Relaxed point defects in Ba2TlNbO6 (R-3)

Each is one defect in a periodic cell, named by the atoms that it adds and removes. Nearby atoms may have rearranged, and its site needn't be the most stable one. Unless it was free, the lattice is the bulk crystal's, which may come from another functional.

One O vacancy (Ba14Nb7O41Tl7), relaxed in HSE06:
69
Lattice="5.945 -6.8647 -4.8297 2.9725 8.5809 -4.8297 17.8351 3.4324 -4.8297" pbc="T T T"
O 25.108 4.309 -13.134
Nb 23.784 3.463 -12.077
Nb 17.829 3.424 -12.026
Ba 23.801 0.138 -10.953
O 16.442 2.407 -11.038
O 22.393 2.434 -10.992
O 22.262 7.845 -10.978
O 19.232 2.74 -10.878
O 17.595 5.004 -10.908
Ba 20.815 5.145 -10.839
Tl 17.844 6.871 -9.651
Tl 20.833 1.715 -9.636
Tl 14.872 1.768 -9.629
Tl 8.99 2.347 -9.218
O 12.181 -1.574 -8.454
O 17.959 -1.618 -8.506
O 16.392 0.674 -8.459
O 15.031 3.622 -8.451
O 19.385 5.788 -8.483
Ba 20.673 -1.702 -8.441
O 10.526 0.622 -8.428
O 19.203 0.923 -8.371
Ba 12.07 3.502 -8.418
O 21.078 3.527 -8.408
O 10.208 5.887 -8.396
O 13.386 5.856 -8.437
Ba 14.87 8.586 -8.445
O 18.048 8.668 -8.359
O 16.397 10.962 -8.406
Ba 14.883 -1.71 -8.339
O 13.285 1.007 -8.311
Ba 17.844 3.454 -8.324
O 16.199 6.157 -8.315
Nb 11.909 0.02 -7.245
Nb 17.817 0.033 -7.228
Nb 8.853 5.23 -7.168
Nb 14.895 5.182 -7.218
O 7.579 3.994 -6.347
O 10.267 4.249 -6.258
O 10.578 -0.977 -6.189
O 16.495 -0.994 -6.197
O 13.48 4.19 -6.195
O 10.375 -5.824 -6.081
O 8.732 -3.544 -6.13
O 13.389 -0.704 -6.091
O 17.673 1.543 -6.132
O 16.244 4.442 -6.122
O 8.645 6.691 -6.08
O 14.611 6.762 -6.098
Ba 11.878 -3.401 -6.043
O 7.36 -0.722 -6.006
O 5.73 1.556 -6.044
O 11.721 1.569 -6.047
Ba 14.938 1.787 -5.971
Ba 11.94 6.886 -6.006
Ba 5.765 6.974 -5.958
Ba 8.924 1.656 -5.882
Tl 8.915 -1.728 -4.82
Tl 11.863 3.424 -4.842
Tl 5.961 3.46 -4.839
O 4.556 -3.008 -3.712
Ba 5.948 0.096 -3.648
O 9.095 0.104 -3.567
O 7.478 2.388 -3.604
Ba 2.984 5.257 -3.636
O 10.242 2.647 -3.492
O 4.343 2.688 -3.532
Nb 2.976 1.733 -2.418
O 1.651 0.758 -1.421
